Relaxed crystal structures

USiO4 (I41/amd), relaxed in r2SCAN+U:
{"group": "I4_1/amd", "origin": 2, "cell": {"a": 6.989, "c": 6.286}, "sites": [["U", "4a", 0, 0.75, 0.125], ["Si", "4b", 0, 0.25, 0.375], ["O", "16h", 0, 0.0698, 0.209]]}

UBO4 (I41/amd), relaxed in r2SCAN+U:
{"group": "I4_1/amd", "origin": 2, "cell": {"a": 6.653, "c": 5.806}, "sites": [["U", "4a", 0, 0.75, 0.125], ["B", "4b", 0, 0.25, 0.375], ["O", "16h", 0, 0.0747, 0.2166]]}

UBO4 (I41/amd), relaxed in r2SCAN:
{"group": "I4_1/amd", "origin": 2, "cell": {"a": 6.647, "c": 5.806}, "sites": [["U", "4a", 0, 0.75, 0.125], ["B", "4b", 0, 0.25, 0.375], ["O", "16h", 0, 0.0745, 0.2167]]}

Co2UO6 (P-31m), relaxed in r2SCAN+U:
{"group": "P-31m", "cell": {"a": 4.852, "c": 4.574}, "sites": [["U", "1a", 0, 0, 0], ["Co", "2d", "1/3", "2/3", 0.5], ["O", "6k", 0.3489, 0, 0.272]]}

Rh2UO6 (P-31m), relaxed in r2SCAN+U:
{"group": "P-31m", "cell": {"a": 5.164, "c": 4.542}, "sites": [["U", "1a", 0, 0, 0], ["Rh", "2d", "1/3", "2/3", 0.5], ["O", "6k", 0.3392, 0, 0.2628]]}

Al2UO6 (P-31m), relaxed in r2SCAN+U:
{"group": "P-31m", "cell": {"a": 4.859, "c": 4.585}, "sites": [["U", "1a", 0, 0, 0], ["Al", "2d", "1/3", "2/3", 0.5], ["O", "6k", 0.3481, 0, 0.2728]]}

Co2UO6 (P-31m), relaxed in HSE06:
{"group": "P-31m", "cell": {"a": 4.832, "c": 4.531}, "sites": [["U", "1a", 0, 0, 0], ["Co", "2d", "1/3", "2/3", 0.5], ["O", "6k", 0.347, 0, 0.2714]]}
